Relaxed crystal structures

Gd8Lu7GaO24 (P-1), relaxed in r2SCAN:
{"group": "P-1", "cell": {"a": 8.094, "b": 8.115, "c": 9.894, "alpha": 113.13, "beta": 112.46, "gamma": 92.77}, "sites": [["Gd", "2i", 0.0937, 0.1505, 0.7481], ["Gd", "2i", 0.113, 0.6615, 0.7597], ["Gd", "2i", 0.3974, 0.8288, 0.2443], ["Gd", "2i", 0.4168, 0.3605, 0.2382], ["Lu", "1a", 0, 0, 0], ["Lu", "1c", 0, 0.5, 0], ["Lu", "1d", 0.5, 0, 0], ["Lu", "2i", 0.2504, 0.2499, 0.4937], ["Lu", "2i", 0.254, 0.7517, 0.5018], ["Ga", "1e", 0.5, 0.5, 0], ["O", "2i", 0.0276, 0.589, 0.2506], ["O", "2i", 0.0334, 0.8502, 0.5646], ["O", "2i", 0.0985, 0.7866, 0.0703], ["O", "2i", 0.1636, 0.2363, 0.2489], ["O", "2i", 0.2127, 0.0166, 0.9194], ["O", "2i", 0.2353, 0.5411, 0.5838], ["O", "2i", 0.2804, 0.9681, 0.4295], ["O", "2i", 0.2898, 0.472, 0.0542], ["O", "2i", 0.3473, 0.2954, 0.7623], ["O", "2i", 0.4141, 0.7073, 0.9408], ["O", "2i", 0.455, 0.6507, 0.4133], ["O", "2i", 0.4803, 0.9103, 0.7515]]}

Gd8Lu7IrO24 (P-1), relaxed in r2SCAN:
{"group": "P-1", "cell": {"a": 8.128, "b": 8.136, "c": 9.854, "alpha": 112.28, "beta": 113.13, "gamma": 92.89}, "sites": [["Gd", "2i", 0.1503, 0.0908, 0.7487], ["Gd", "2i", 0.1728, 0.6038, 0.7595], ["Gd", "2i", 0.3373, 0.8895, 0.2404], ["Gd", "2i", 0.3599, 0.4172, 0.2359], ["Lu", "1a", 0, 0, 0], ["Lu", "1c", 0, 0.5, 0], ["Lu", "1d", 0.5, 0, 0], ["Lu", "2i", 0.2492, 0.2511, 0.4932], ["Lu", "2i", 0.2486, 0.7455, 0.4983], ["Ir", "1e", 0.5, 0.5, 0], ["O", "2i", 0.0179, 0.2137, 0.9207], ["O", "2i", 0.0341, 0.724, 0.5744], ["O", "2i", 0.0911, 0.5186, 0.2494], ["O", "2i", 0.1517, 0.9666, 0.434], ["O", "2i", 0.2144, 0.9002, 0.933], ["O", "2i", 0.2367, 0.1647, 0.2489], ["O", "2i", 0.2864, 0.589, 0.0544], ["O", "2i", 0.2875, 0.3441, 0.7589], ["O", "2i", 0.3486, 0.5457, 0.5899], ["O", "2i", 0.4112, 0.9724, 0.7482], ["O", "2i", 0.4585, 0.762, 0.4136], ["O", "2i", 0.4616, 0.2773, 0.0491]]}

Gd8Lu7IrO24 (P-1), relaxed in HSE06:
{"group": "P-1", "cell": {"a": 8.132, "b": 8.139, "c": 9.89, "alpha": 112.29, "beta": 113.16, "gamma": 92.7}, "sites": [["Gd", "2i", 0.1494, 0.0927, 0.7472], ["Gd", "2i", 0.1729, 0.6047, 0.7596], ["Gd", "2i", 0.3387, 0.887, 0.2377], ["Gd", "2i", 0.3611, 0.417, 0.2361], ["Lu", "1a", 0, 0, 0], ["Lu", "1c", 0, 0.5, 0], ["Lu", "1d", 0.5, 0, 0], ["Lu", "2i", 0.2483, 0.7454, 0.4981], ["Lu", "2i", 0.2495, 0.2508, 0.4926], ["Ir", "1e", 0.5, 0.5, 0], ["O", "2i", 0.0159, 0.2122, 0.9183], ["O", "2i", 0.0348, 0.7249, 0.5759], ["O", "2i", 0.0907, 0.5175, 0.2491], ["O", "2i", 0.1506, 0.9677, 0.4361], ["O", "2i", 0.2158, 0.8985, 0.9355], ["O", "2i", 0.2384, 0.1639, 0.2491], ["O", "2i", 0.2882, 0.346, 0.7604], ["O", "2i", 0.2876, 0.5868, 0.0557], ["O", "2i", 0.3484, 0.5458, 0.5905], ["O", "2i", 0.4096, 0.9736, 0.7485], ["O", "2i", 0.457, 0.7605, 0.4116], ["O", "2i", 0.4636, 0.2794, 0.0507]]}

Gd8Lu7VO24 (P-1), relaxed in r2SCAN:
{"group": "P-1", "cell": {"a": 8.105, "b": 8.106, "c": 9.902, "alpha": 112.48, "beta": 112.99, "gamma": 92.74}, "sites": [["Gd", "2i", 0.1504, 0.0948, 0.7481], ["Gd", "2i", 0.1708, 0.6023, 0.7554], ["Gd", "2i", 0.3375, 0.8873, 0.2397], ["Gd", "2i", 0.3603, 0.4168, 0.2394], ["Lu", "1a", 0, 0, 0], ["Lu", "1c", 0, 0.5, 0], ["Lu", "1d", 0.5, 0, 0], ["Lu", "2i", 0.2493, 0.2501, 0.4938], ["Lu", "2i", 0.2487, 0.7467, 0.4986], ["V", "1e", 0.5, 0.5, 0], ["O", "2i", 0.0179, 0.2133, 0.9205], ["O", "2i", 0.0337, 0.7221, 0.5734], ["O", "2i", 0.0902, 0.5202, 0.2486], ["O", "2i", 0.1504, 0.9654, 0.4334], ["O", "2i", 0.2154, 0.8985, 0.9339], ["O", "2i", 0.2358, 0.1633, 0.2486], ["O", "2i", 0.2887, 0.3448, 0.757], ["O", "2i", 0.2931, 0.5847, 0.0586], ["O", "2i", 0.3492, 0.5445, 0.5857], ["O", "2i", 0.4107, 0.9729, 0.7494], ["O", "2i", 0.4589, 0.7643, 0.4153], ["O", "2i", 0.4693, 0.2877, 0.0536]]}

Gd8Lu7YO24 (P-1), relaxed in r2SCAN:
{"group": "P-1", "cell": {"a": 8.167, "b": 8.174, "c": 10.022, "alpha": 112.94, "beta": 112.74, "gamma": 92.69}, "sites": [["Gd", "2i", 0.1414, 0.588, 0.7493], ["Gd", "2i", 0.159, 0.1027, 0.7464], ["Gd", "2i", 0.3356, 0.3914, 0.2506], ["Gd", "2i", 0.3574, 0.915, 0.2525], ["Lu", "1a", 0, 0, 0], ["Lu", "1c", 0, 0.5, 0], ["Lu", "1d", 0.5, 0, 0], ["Lu", "2i", 0.2512, 0.2512, 0.5012], ["Lu", "2i", 0.2506, 0.7498, 0.4998], ["Y", "1e", 0.5, 0.5, 0], ["O", "2i", 0.022, 0.7142, 0.9249], ["O", "2i", 0.0329, 0.222, 0.5698], ["O", "2i", 0.0896, 0.0224, 0.2501], ["O", "2i", 0.1528, 0.4608, 0.4245], ["O", "2i", 0.2051, 0.3994, 0.919], ["O", "2i", 0.2309, 0.6606, 0.2497], ["O", "2i", 0.2703, 0.8384, 0.7497], ["O", "2i", 0.2883, 0.0983, 0.0736], ["O", "2i", 0.3478, 0.0377, 0.5714], ["O", "2i", 0.41, 0.4822, 0.7468], ["O", "2i", 0.4641, 0.2717, 0.4246], ["O", "2i", 0.4777, 0.79, 0.078]]}

Gd8Lu7RhO24 (P-1), relaxed in r2SCAN:
{"group": "P-1", "cell": {"a": 8.12, "b": 8.125, "c": 9.871, "alpha": 112.34, "beta": 113.16, "gamma": 92.86}, "sites": [["Gd", "2i", 0.151, 0.0927, 0.7492], ["Gd", "2i", 0.1732, 0.6038, 0.7588], ["Gd", "2i", 0.3381, 0.8891, 0.2408], ["Gd", "2i", 0.3603, 0.4178, 0.2371], ["Lu", "1a", 0, 0, 0], ["Lu", "1c", 0, 0.5, 0], ["Lu", "1d", 0.5, 0, 0], ["Lu", "2i", 0.248, 0.7457, 0.4981], ["Lu", "2i", 0.2491, 0.2508, 0.4926], ["Rh", "1e", 0.5, 0.5, 0], ["O", "2i", 0.0173, 0.2135, 0.9204], ["O", "2i", 0.0336, 0.7227, 0.5735], ["O", "2i", 0.09, 0.5191, 0.2489], ["O", "2i", 0.1507, 0.9665, 0.434], ["O", "2i", 0.2141, 0.9006, 0.9322], ["O", "2i", 0.2368, 0.1646, 0.2488], ["O", "2i", 0.2885, 0.5881, 0.0568], ["O", "2i", 0.2903, 0.3454, 0.7593], ["O", "2i", 0.3488, 0.5452, 0.5879], ["O", "2i", 0.4108, 0.9726, 0.7486], ["O", "2i", 0.4589, 0.7638, 0.4152], ["O", "2i", 0.4656, 0.2807, 0.0523]]}

Gd8Lu7CrO24 (P-1), relaxed in r2SCAN:
{"group": "P-1", "cell": {"a": 8.107, "b": 8.11, "c": 9.886, "alpha": 113.18, "beta": 112.54, "gamma": 92.73}, "sites": [["Gd", "2i", 0.0959, 0.1518, 0.7483], ["Gd", "2i", 0.1138, 0.6612, 0.7614], ["Gd", "2i", 0.3979, 0.8288, 0.245], ["Gd", "2i", 0.4168, 0.3605, 0.2373], ["Lu", "1a", 0, 0, 0], ["Lu", "1c", 0, 0.5, 0], ["Lu", "1d", 0.5, 0, 0], ["Lu", "2i", 0.2501, 0.25, 0.4928], ["Lu", "2i", 0.2541, 0.7518, 0.5021], ["Cr", "1e", 0.5, 0.5, 0], ["O", "2i", 0.0277, 0.5899, 0.2508], ["O", "2i", 0.0326, 0.8507, 0.5634], ["O", "2i", 0.1003, 0.7862, 0.0689], ["O", "2i", 0.1634, 0.237, 0.2488], ["O", "2i", 0.2127, 0.0166, 0.9193], ["O", "2i", 0.2356, 0.5417, 0.5849], ["O", "2i", 0.282, 0.9691, 0.431], ["O", "2i", 0.2873, 0.4699, 0.0529], ["O", "2i", 0.3489, 0.2976, 0.7634], ["O", "2i", 0.4156, 0.7074, 0.942], ["O", "2i", 0.455, 0.6507, 0.4134], ["O", "2i", 0.4804, 0.9106, 0.7517]]}

Gd8Lu7ScO24 (P-1), relaxed in r2SCAN:
{"group": "P-1", "cell": {"a": 8.133, "b": 8.133, "c": 9.951, "alpha": 112.99, "beta": 112.71, "gamma": 92.74}, "sites": [["Gd", "2i", 0.0911, 0.1474, 0.7499], ["Gd", "2i", 0.1101, 0.663, 0.7549], ["Gd", "2i", 0.3954, 0.8334, 0.2479], ["Gd", "2i", 0.4144, 0.3579, 0.2437], ["Lu", "1a", 0, 0, 0], ["Lu", "1c", 0, 0.5, 0], ["Lu", "1d", 0.5, 0, 0], ["Lu", "2i", 0.2501, 0.2499, 0.4972], ["Lu", "2i", 0.2517, 0.7504, 0.5006], ["Sc", "1e", 0.5, 0.5, 0], ["O", "2i", 0.0238, 0.5886, 0.2503], ["O", "2i", 0.037, 0.849, 0.5709], ["O", "2i", 0.0987, 0.7877, 0.0721], ["O", "2i", 0.1625, 0.2327, 0.2496], ["O", "2i", 0.2141, 0.0208, 0.9235], ["O", "2i", 0.2312, 0.5383, 0.5793], ["O", "2i", 0.2766, 0.9661, 0.4274], ["O", "2i", 0.2867, 0.4729, 0.0636], ["O", "2i", 0.343, 0.2821, 0.7557], ["O", "2i", 0.4082, 0.7088, 0.9325], ["O", "2i", 0.4577, 0.6516, 0.4187], ["O", "2i", 0.4794, 0.911, 0.7507]]}
